Relaxed crystal structures

BaMgZnBi2 (P2/m), relaxed in r2SCAN:
{"group": "P2/m", "cell": {"a": 8.304, "b": 4.784, "c": 8.222, "beta": 90.84}, "sites": [["Ba", "1a", 0, 0, 0], ["Ba", "1e", 0.5, 0.5, 0], ["Zn", "2m", 0.3261, 0, 0.6274], ["Mg", "2n", 0.8245, 0.5, 0.6171], ["Bi", "2m", 0.346, 0, 0.2779], ["Bi", "2n", 0.8345, 0.5, 0.2653]]}

BaZn2BiAs (Pnma), relaxed in r2SCAN:
{"group": "Pnma", "cell": {"a": 10.404, "b": 4.454, "c": 11.411}, "sites": [["Ba", "4c", 0.2448, 0.25, 0.3295], ["Zn", "4c", 0.0489, 0.25, 0.6031], ["Zn", "4c", 0.1164, 0.25, 0.047], ["As", "4c", 0.3548, 0.25, 0.04], ["Bi", "4c", 0.474, 0.25, 0.6631]]}

BaZn2BiP (Pnma), relaxed in r2SCAN:
{"group": "Pnma", "cell": {"a": 10.223, "b": 4.388, "c": 11.302}, "sites": [["Ba", "4c", 0.2421, 0.25, 0.3318], ["Zn", "4c", 0.0474, 0.25, 0.599], ["Zn", "4c", 0.1254, 0.25, 0.0478], ["P", "4c", 0.358, 0.25, 0.0415], ["Bi", "4c", 0.4749, 0.25, 0.662]]}

Ba2Zn4BiAs3 (P21/m), relaxed in r2SCAN:
{"group": "P2_1/m", "cell": {"a": 10.254, "b": 4.346, "c": 11.114, "beta": 88.87}, "sites": [["Ba", "2e", 0.2361, 0.25, 0.3248], ["Ba", "2e", 0.757, 0.25, 0.1705], ["Zn", "2e", 0.0459, 0.25, 0.6196], ["Zn", "2e", 0.5533, 0.25, 0.9007], ["Zn", "2e", 0.0977, 0.25, 0.0498], ["Zn", "2e", 0.6185, 0.25, 0.4528], ["As", "2e", 0.3431, 0.25, 0.038], ["As", "2e", 0.8608, 0.25, 0.4586], ["As", "2e", 0.9778, 0.25, 0.8435], ["Bi", "2e", 0.4754, 0.25, 0.6667]]}
